Relaxed structures: Pbca HfO2(010) on P-1 HfZrO4(001) [baddeleyite (001)]

1 cell of HfO2(010) on 1 of HfZrO4(001), with [001] along [100]; the film is strained by +3.1% and −1.8% in the plane and −0.3% along its normal. The learned potential PET-MAD placed the film on the substrate, for up to three pairs of terminations. DFT then relaxed up to 6 Å on each side of the interface, with the rest of the substrate held and the rest of the film rigid, and the same atoms of each slab alone.

The interface (24 Hf, 64 O and 8 Zr atoms), relaxed in r2SCAN+rVV10:
96
Lattice="5.1182 0 0 0.0125 5.1936 0 0 0 53.76" pbc="T T F"
O 2.811 3.72 6.634
O 5.106 1.075 6.976
Zr 1.569 5.01 7.53
Hf 3.939 2.479 7.811
O 0.357 3.677 8.292
O 2.361 1.356 8.7
O 2.75 3.999 9.204
O 4.689 1.725 9.74
Hf 1.266 2.856 10.115
Zr 3.507 0.26 10.496
O 0.067 4.308 10.86
O 1.918 1.36 11.456
O 2.393 3.861 11.766
O 4.216 0.894 12.452
Zr 0.838 4.999 12.727
Hf 3.048 2.41 13.155
O 4.775 3.48 13.432
O 1.483 1.296 14.135
O 1.979 3.943 14.351
O 3.805 1.758 15.055
Hf 0.415 2.828 15.332
Zr 2.624 0.239 15.76
O 4.364 4.344 16.035
O 1.045 1.368 16.747
O 1.555 3.859 16.963
O 3.354 0.883 17.676
Zr 5.094 4.988 17.951
Hf 2.185 2.399 18.379
O 3.913 3.469 18.656
O 0.621 1.284 19.359
O 1.117 3.932 19.575
O 2.943 1.747 20.279
Hf 4.67 2.817 20.556
Zr 1.762 0.228 20.984
O 3.502 4.333 21.259
O 0.189 1.359 21.969
O 0.679 3.863 22.232
O 2.541 0.933 22.832
Zr 4.221 4.978 23.201
Hf 1.306 2.354 23.606
O 2.987 3.543 23.959
O 4.91 1.225 24.565
O 0.279 3.855 24.954
O 2.184 1.545 25.361
Hf 3.745 2.754 25.775
Zr 0.935 0.239 26.311
O 3.057 4.25 26.88
O 4.684 1.57 27.131
O 1.951 1.269 27.929
O 0.752 4.065 27.934
Hf 0.388 2.156 28.922
Hf 2.56 4.717 28.868
O 4.084 0.797 29.781
O 3.95 3.39 29.788
O 1.423 0.798 30.316
O 1.522 3.398 30.26
Hf 2.929 2.068 31.188
Hf 5.128 4.677 31.18
O 3.393 0.157 32.134
O 4.672 2.748 32.12
O 0.822 0.147 32.928
O 2.108 2.751 32.922
Hf 0.368 2.073 33.867
Hf 2.571 4.674 33.87
O 3.964 0.815 34.778
O 4.088 3.412 34.779
O 1.524 0.8 35.247
O 1.411 3.395 35.245
Hf 2.929 2.135 36.155
Hf 0.014 4.732 36.158
O 4.663 1.458 37.101
O 3.39 4.055 37.096
O 2.103 1.456 37.892
O 0.831 4.054 37.897
Hf 0.37 2.134 38.838
Hf 2.574 4.734 38.836
O 4.084 0.798 39.747
O 3.97 3.395 39.748
O 1.406 0.817 40.216
O 1.53 3.413 40.215
Hf 2.928 2.076 41.126
Hf 0.013 4.673 41.124
O 3.376 0.159 42.071
O 4.673 2.755 42.069
O 0.831 0.192 42.87
O 2.1 2.789 42.872
Hf 0.419 2.097 43.821
Hf 2.523 4.694 43.822
O 4.008 0.776 44.646
O 4.047 3.373 44.645
O 1.555 0.844 45.278
O 1.382 3.442 45.281
Hf 3.087 2.199 46.066
Hf 4.973 4.795 46.069
O 4.417 1.187 47.111
O 3.635 3.785 47.107

The strained slab of Pbca HfO2(010) alone (16 Hf and 32 O atoms), relaxed in r2SCAN+rVV10:
48
Lattice="5.1182 0 0 0.0125 5.1936 0 0 0 33.6" pbc="T T F"
O 1.88 1.205 7.223
O 1.017 3.804 7.226
Hf 0.508 2.18 8.234
Hf 2.394 4.776 8.232
O 4.1 0.83 9.039
O 3.916 3.428 9.038
O 1.428 0.76 9.661
O 1.47 3.356 9.661
Hf 2.955 2.083 10.482
Hf 5.067 4.68 10.481
O 3.373 0.172 11.432
O 4.64 2.768 11.43
O 0.799 0.137 12.233
O 2.095 2.733 12.234
Hf 0.351 2.063 13.17
Hf 2.553 4.664 13.172
O 3.947 0.804 14.081
O 4.071 3.401 14.082
O 1.393 3.385 14.548
O 1.506 0.789 14.55
Hf 2.911 2.125 15.458
Hf 5.115 4.722 15.461
O 4.645 1.448 16.404
O 3.372 4.045 16.399
O 2.085 1.446 17.195
O 0.813 4.043 17.2
Hf 0.352 2.124 18.141
Hf 2.556 4.724 18.139
O 4.067 0.787 19.05
O 3.952 3.384 19.051
O 1.388 0.806 19.519
O 1.512 3.403 19.518
Hf 2.91 2.066 20.429
Hf 5.114 4.663 20.427
O 3.359 0.148 21.374
O 4.655 2.744 21.372
O 0.814 0.181 22.172
O 2.083 2.779 22.175
Hf 0.402 2.087 23.123
Hf 2.505 4.683 23.125
O 3.991 0.766 23.948
O 4.029 3.363 23.948
O 1.537 0.834 24.581
O 1.364 3.431 24.584
Hf 3.07 2.188 25.369
Hf 4.955 4.784 25.371
O 4.4 1.176 26.414
O 3.618 3.774 26.41

The interface (24 Hf, 64 O and 8 Zr atoms), relaxed in r2SCAN+rVV10:
96
Lattice="5.1182 0 0 0.0125 5.1936 0 0 0 53.76" pbc="T T F"
O 3.239 4.133 6.698
O 0.469 1.612 7.019
Hf 2.005 2.866 7.622
Zr 4.379 0.219 7.827
O 0.769 4.178 8.363
O 2.803 1.336 8.758
O 3.156 3.843 9.281
O 5.11 0.973 9.798
Zr 1.675 5.004 10.191
Hf 3.931 2.415 10.574
O 0.477 3.546 10.938
O 2.356 1.329 11.525
O 2.816 3.974 11.842
O 4.668 1.769 12.513
Hf 1.277 2.839 12.79
Zr 3.487 0.25 13.218
O 0.108 4.355 13.493
O 1.907 1.379 14.205
O 2.418 3.871 14.421
O 4.216 0.894 15.133
Zr 0.838 4.999 15.409
Hf 3.048 2.41 15.836
O 4.775 3.48 16.114
O 1.483 1.296 16.817
O 1.979 3.943 17.033
O 3.805 1.758 17.737
Hf 0.415 2.828 18.014
Zr 2.624 0.239 18.442
O 4.364 4.344 18.717
O 1.045 1.368 19.429
O 1.555 3.859 19.645
O 3.354 0.883 20.357
Zr 5.094 4.988 20.633
Hf 2.185 2.399 21.06
O 3.913 3.469 21.338
O 0.636 1.272 22.029
O 1.11 3.912 22.293
O 2.999 1.666 22.898
Hf 4.661 2.802 23.259
Zr 1.775 0.236 23.671
O 3.411 4.181 24.115
O 0.24 1.347 24.605
O 0.658 3.887 24.951
O 2.602 1.043 25.461
Zr 4.221 4.973 25.946
Hf 1.366 2.386 26.272
O 4.668 1.459 27.022
O 2.812 3.895 26.978
O 0.352 3.879 27.702
O 1.749 1.44 28.079
Hf 2.011 4.647 28.746
Hf 4.93 2.05 28.919
O 3.569 0.673 29.742
O 3.423 3.32 29.723
O 0.863 0.699 30.247
O 0.972 3.338 30.172
Hf 2.374 1.98 31.09
Hf 4.583 4.578 31.141
O 4.123 2.64 32.044
O 2.838 0.072 32.07
O 1.559 2.665 32.833
O 0.275 0.057 32.877
Hf 4.948 1.982 33.799
Hf 2.032 4.583 33.801
O 3.426 0.723 34.71
O 3.55 3.32 34.711
O 0.985 0.708 35.179
O 0.872 3.303 35.177
Hf 2.39 2.044 36.087
Hf 4.594 4.641 36.09
O 4.124 1.367 37.033
O 2.851 3.964 37.028
O 1.564 1.365 37.824
O 0.293 3.962 37.828
Hf 4.95 2.043 38.77
Hf 2.035 4.643 38.768
O 3.546 0.706 39.679
O 3.432 3.303 39.679
O 0.867 0.725 40.148
O 0.992 3.322 40.146
Hf 2.389 1.984 41.058
Hf 4.593 4.581 41.056
O 2.838 0.067 42.002
O 4.134 2.663 42.001
O 0.293 0.1 42.801
O 1.562 2.698 42.804
Hf 4.999 2.006 43.752
Hf 1.985 4.602 43.753
O 3.47 0.685 44.577
O 3.508 3.281 44.576
O 1.016 0.753 45.209
O 0.843 3.35 45.213
Hf 2.549 2.107 45.997
Hf 4.434 4.703 46
O 3.879 1.095 47.043
O 3.097 3.693 47.038
